Relaxed structures: P4/mmm TiAl(101) on Pca21 ZrO2(110)

5 cells of TiAl(101) on 2 of ZrO2(110), with [10-1] along [001]; the film is strained by +4.2% and +3.0% in the plane and −1.3% along its normal. The learned potential PET-MAD placed the film on the substrate, for up to three pairs of terminations. DFT then relaxed up to 6 Å on each side of the interface, with the rest of the substrate held and the rest of the film rigid, and the same atoms of each slab alone.

The interface (25 Al, 80 O, 25 Ti and 40 Zr atoms), relaxed in r2SCAN+rVV10:
170
Lattice="5.0854 0 0 0 14.6202 0 0 0 43.2" pbc="T T F"
O 3.441 0.464 7.638
O 1.215 3.359 7.605
O 3.441 7.774 7.638
O 1.215 10.669 7.605
O 3.852 3.262 7.812
O 3.852 10.572 7.812
Zr 5.019 1.582 8.086
Zr 0.037 4.946 8.054
O 0.856 6.869 8.147
Zr 5.019 8.892 8.086
Zr 0.037 12.256 8.054
O 0.856 14.179 8.147
O 3.312 5.369 8.967
O 3.312 12.679 8.967
Zr 2.553 3.383 9.39
Zr 2.57 7.21 9.402
Zr 2.553 10.693 9.39
Zr 2.57 14.52 9.402
O 1.28 1.692 9.715
O 1.28 9.002 9.715
O 3.845 1.618 9.835
O 0.772 4.556 9.827
O 3.845 8.928 9.835
O 0.772 11.866 9.827
O 1.264 6.861 11.208
O 1.264 14.171 11.208
O 3.262 3.972 11.256
O 3.262 11.282 11.256
O 3.811 6.755 11.371
O 3.811 14.065 11.371
Zr 0.03 1.262 11.522
Zr 0.03 8.573 11.522
Zr 5.068 5.088 11.666
Zr 5.068 12.398 11.666
O 0.712 3.098 12.122
O 0.712 10.408 12.122
O 3.252 1.59 12.573
O 3.252 8.9 12.573
Zr 2.551 6.93 13.085
Zr 2.551 14.24 13.085
Zr 2.551 3.395 13.21
Zr 2.551 10.706 13.21
O 1.272 5.247 13.337
O 1.272 12.557 13.337
O 0.709 0.696 13.432
O 0.709 8.007 13.432
O 3.814 5.114 13.464
O 3.814 12.424 13.464
O 3.252 0.184 14.915
O 1.272 3.077 14.882
O 3.252 7.495 14.915
O 1.272 10.387 14.882
O 3.814 2.944 15.01
O 3.814 10.254 15.01
Zr 0.008 4.796 15.136
Zr 0.008 12.106 15.136
Zr 0.008 1.261 15.261
Zr 0.008 8.571 15.261
O 0.709 6.601 15.773
O 0.709 13.911 15.773
O 3.252 5.098 16.225
O 3.252 12.409 16.225
Zr 2.551 3.129 16.737
Zr 2.551 10.439 16.737
Zr 2.551 6.904 16.862
Zr 2.551 14.214 16.862
O 1.272 1.446 16.989
O 1.272 8.756 16.989
O 3.814 1.312 17.117
O 0.709 4.205 17.084
O 3.814 8.623 17.117
O 0.709 11.515 17.084
O 1.272 6.585 18.534
O 1.272 13.895 18.534
O 3.252 3.693 18.567
O 3.252 11.003 18.567
O 3.814 6.452 18.662
O 3.814 13.762 18.662
Zr 0.008 0.994 18.788
Zr 0.008 8.304 18.788
Zr 0.008 4.769 18.913
Zr 0.008 12.079 18.913
O 0.709 2.799 19.425
O 0.709 10.109 19.425
O 3.246 1.302 19.848
O 3.262 8.602 19.892
Zr 2.559 6.631 20.396
Zr 2.542 13.935 20.351
Zr 2.551 3.108 20.506
Zr 2.534 10.413 20.523
O 1.269 12.27 20.621
O 0.732 0.399 20.724
O 1.262 4.97 20.657
O 3.814 4.846 20.765
O 0.728 7.723 20.774
O 3.817 12.1 20.771
O 3.311 14.5 22.14
O 3.814 2.644 22.239
O 1.271 2.789 22.181
O 1.245 10.166 22.199
O 3.227 7.232 22.268
O 3.792 9.916 22.338
Zr 0.009 0.994 22.531
Zr 5.042 4.471 22.473
Zr 5.034 11.804 22.467
Zr 5.055 8.28 22.556
O 0.692 13.563 23.098
O 0.596 6.278 23.201
O 3.129 4.779 23.452
O 3.192 12.099 23.49
Zr 2.527 2.847 24.021
Zr 2.479 10.176 24.043
Zr 2.56 13.979 24.022
Zr 2.425 6.627 24.139
O 1.296 1.087 24.198
O 1.184 8.52 24.189
O 3.874 1.043 24.343
O 0.541 3.725 24.408
O 0.551 11.109 24.551
O 3.68 8.42 24.784
Ti 0.084 0.888 25.9
Ti 0.297 9.525 26.112
Ti 0.297 12.203 26.22
Ti 0.369 3.782 26.298
Al 2.924 5.214 26.642
Al 2.893 8.183 26.587
Ti 0.399 6.636 26.662
Al 2.895 2.401 26.792
Al 2.907 11.019 26.753
Al 2.936 13.809 26.764
Ti 3.803 0.817 28.827
Al 1.206 2.265 28.784
Al 1.251 5.18 28.821
Ti 3.794 6.698 28.83
Al 1.256 8.175 28.792
Ti 3.88 9.555 28.829
Al 1.222 11.039 28.763
Al 1.192 13.971 28.752
Ti 3.795 3.784 28.912
Ti 3.782 12.47 28.92
Ti 2.151 0.822 31.101
Al 4.692 2.287 31.104
Ti 2.151 3.746 31.101
Al 4.692 5.211 31.104
Ti 2.151 6.67 31.101
Al 4.692 8.135 31.104
Ti 2.151 9.594 31.101
Al 4.692 11.059 31.104
Ti 2.151 12.518 31.101
Al 4.692 13.983 31.104
Ti 0.507 0.821 33.36
Al 3.054 2.287 33.373
Ti 0.507 3.745 33.36
Al 3.054 5.211 33.373
Ti 0.507 6.669 33.36
Al 3.054 8.135 33.373
Ti 0.507 9.593 33.36
Al 3.054 11.059 33.373
Ti 0.507 12.517 33.36
Al 3.054 13.983 33.373
Ti 3.955 0.823 35.572
Ti 3.955 3.747 35.572
Ti 3.955 6.671 35.572
Ti 3.955 9.595 35.572
Ti 3.955 12.519 35.572
Al 1.444 2.283 35.683
Al 1.444 5.207 35.683
Al 1.444 8.131 35.683
Al 1.444 11.055 35.683
Al 1.444 13.979 35.683

The strained slab of P4/mmm TiAl(101) alone (25 Al and 25 Ti atoms), relaxed in r2SCAN+rVV10:
50
Lattice="5.0854 0 0 0 14.6202 0 0 0 22.4" pbc="T T F"
Al 2.834 2.294 6.613
Al 2.834 5.218 6.613
Al 2.835 8.142 6.614
Al 2.835 11.066 6.613
Al 2.834 13.99 6.613
Ti 0.313 0.832 6.728
Ti 0.312 3.756 6.727
Ti 0.313 6.68 6.727
Ti 0.313 9.604 6.727
Ti 0.313 12.528 6.727
Ti 3.789 0.833 8.93
Al 1.248 2.295 8.921
Ti 3.789 3.757 8.93
Al 1.248 5.219 8.921
Ti 3.79 6.681 8.93
Al 1.248 8.143 8.921
Ti 3.79 9.605 8.93
Al 1.248 11.067 8.922
Ti 3.79 12.529 8.93
Al 1.248 13.991 8.921
Ti 2.179 0.832 11.2
Al 4.719 2.297 11.202
Ti 2.179 3.756 11.2
Al 4.719 5.221 11.202
Ti 2.179 6.68 11.2
Al 4.719 8.145 11.202
Ti 2.179 9.604 11.2
Al 4.719 11.069 11.202
Ti 2.179 12.528 11.2
Al 4.719 13.993 11.202
Ti 0.534 0.831 13.458
Al 3.081 2.297 13.472
Ti 0.534 3.755 13.458
Al 3.081 5.221 13.472
Ti 0.534 6.679 13.458
Al 3.081 8.145 13.472
Ti 0.534 9.604 13.458
Al 3.081 11.069 13.472
Ti 0.534 12.527 13.458
Al 3.081 13.993 13.472
Ti 3.982 0.833 15.671
Ti 3.982 3.757 15.671
Ti 3.982 6.681 15.671
Ti 3.982 9.605 15.671
Ti 3.982 12.529 15.671
Al 1.472 2.293 15.782
Al 1.472 5.217 15.782
Al 1.472 8.141 15.782
Al 1.472 11.065 15.782
Al 1.472 13.989 15.782

The interface (25 Al, 80 O, 25 Ti and 40 Zr atoms), relaxed in r2SCAN+rVV10:
170
Lattice="5.0854 0 0 0 14.6202 0 0 0 43.2" pbc="T T F"
O 2.822 5.507 7.225
O 2.822 12.817 7.225
Zr 2.353 3.627 7.992
Zr 2.353 10.938 7.992
O 3.853 1.582 8.095
O 1.371 1.667 8.113
O 3.853 8.893 8.095
O 1.371 8.977 8.113
Zr 2.623 7.285 8.157
Zr 2.623 14.595 8.157
O 0.573 4.38 8.256
O 0.573 11.69 8.256
O 1.244 6.842 9.613
O 1.244 14.152 9.613
Zr 0.017 1.344 9.731
O 3.165 4.057 9.696
Zr 0.017 8.654 9.731
O 3.165 11.367 9.696
O 3.82 6.774 9.789
O 3.82 14.084 9.789
Zr 0.008 5.056 10.051
Zr 0.008 12.366 10.051
O 0.665 3.089 10.575
O 0.665 10.399 10.575
O 3.212 1.618 10.94
O 3.212 8.928 10.94
Zr 2.52 6.98 11.528
Zr 2.52 14.29 11.528
Zr 2.534 3.383 11.657
Zr 2.534 10.694 11.657
O 0.701 0.701 11.835
O 1.275 5.254 11.765
O 0.701 8.011 11.835
O 1.275 12.564 11.765
O 3.812 5.104 11.88
O 3.812 12.414 11.88
O 3.252 0.184 13.329
O 1.272 3.077 13.296
O 3.252 7.495 13.329
O 1.272 10.387 13.296
O 3.814 2.944 13.424
O 3.814 10.254 13.424
Zr 0.008 4.796 13.551
Zr 0.008 12.106 13.551
Zr 0.008 1.261 13.676
Zr 0.008 8.571 13.676
O 0.709 6.601 14.188
O 0.709 13.911 14.188
O 3.252 5.098 14.64
O 3.252 12.409 14.64
Zr 2.551 3.129 15.152
Zr 2.551 10.439 15.152
Zr 2.551 6.904 15.277
Zr 2.551 14.214 15.277
O 1.272 1.446 15.403
O 1.272 8.756 15.403
O 3.814 1.312 15.531
O 0.709 4.205 15.498
O 3.814 8.623 15.531
O 0.709 11.515 15.498
O 1.272 6.585 16.948
O 1.272 13.895 16.948
O 3.252 3.693 16.981
O 3.252 11.003 16.981
O 3.814 6.452 17.076
O 3.814 13.762 17.076
Zr 0.008 0.994 17.203
Zr 0.008 8.304 17.203
Zr 0.008 4.769 17.328
Zr 0.008 12.079 17.328
O 0.709 2.799 17.84
O 0.709 10.109 17.84
O 3.252 1.297 18.292
O 3.252 8.607 18.292
Zr 2.551 6.637 18.804
Zr 2.551 13.947 18.804
Zr 2.551 3.102 18.929
Zr 2.551 10.412 18.929
O 1.272 4.954 19.055
O 1.272 12.264 19.055
O 0.709 0.403 19.151
O 3.814 4.821 19.183
O 0.709 7.713 19.151
O 3.814 12.131 19.183
O 1.294 2.785 20.586
O 3.277 7.203 20.637
O 1.274 10.122 20.625
O 3.209 14.445 20.603
O 3.834 2.674 20.713
O 3.797 10.008 20.769
Zr 5.055 0.982 20.94
Zr 0.059 4.506 20.86
Zr 5.076 11.787 20.853
Zr 0.008 8.281 20.979
O 0.743 6.332 21.432
O 0.66 13.614 21.471
O 3.439 4.792 22.084
O 3.367 12.167 22.188
Zr 2.619 2.84 22.467
Zr 2.534 10.162 22.544
Zr 2.565 6.625 22.607
Zr 2.386 13.968 22.569
O 3.696 0.927 22.653
O 1.166 1.257 22.695
O 1.271 8.486 22.707
O 0.968 4.013 22.8
O 3.811 8.394 22.876
O 0.729 11.211 22.877
O 3.913 2.914 24.103
O 1.246 6.3 24.151
O 3.785 6.252 24.281
O 1.023 13.784 24.25
Zr 4.814 0.91 24.425
O 3.164 10.697 24.426
Zr 4.721 12.129 24.371
O 3.505 13.798 24.439
Zr 5.024 4.642 24.486
Zr 0.022 7.866 24.456
O 1.333 9.005 25.686
O 1.298 3.578 25.799
Ti 2.145 13.822 25.98
Ti 2.581 10.668 26.363
Ti 2.34 2.009 26.846
Ti 2.361 4.871 27.006
Ti 2.446 7.889 26.971
Al 5.015 9.28 27.03
Al 4.952 0.545 27.143
Al 4.911 3.422 27.124
Al 4.899 6.336 27.143
Al 0.06 12.107 27.067
Al 3.356 12.205 29.114
Al 3.303 0.501 29.195
Al 3.265 3.41 29.244
Al 3.292 6.365 29.243
Al 3.329 9.324 29.194
Ti 0.848 10.73 29.245
Ti 0.845 13.66 29.243
Ti 0.767 1.966 29.276
Ti 0.774 4.896 29.31
Ti 0.779 7.832 29.278
Al 1.69 0.509 31.516
Ti 4.234 1.968 31.513
Al 1.69 3.433 31.516
Ti 4.234 4.892 31.513
Al 1.69 6.357 31.516
Ti 4.234 7.816 31.513
Al 1.69 9.281 31.516
Ti 4.234 10.74 31.513
Al 1.69 12.205 31.516
Ti 4.234 13.664 31.513
Al 0.051 0.509 33.785
Ti 2.59 1.967 33.772
Al 0.051 3.433 33.785
Ti 2.59 4.891 33.772
Al 0.051 6.357 33.785
Ti 2.59 7.816 33.772
Al 0.051 9.281 33.785
Ti 2.59 10.739 33.772
Al 0.051 12.205 33.785
Ti 2.59 13.664 33.772
Ti 0.952 1.969 35.984
Ti 0.952 4.893 35.984
Ti 0.952 7.817 35.984
Ti 0.952 10.741 35.984
Ti 0.952 13.665 35.984
Al 3.528 0.505 36.095
Al 3.528 3.429 36.095
Al 3.528 6.353 36.095
Al 3.528 9.277 36.095
Al 3.528 12.201 36.095
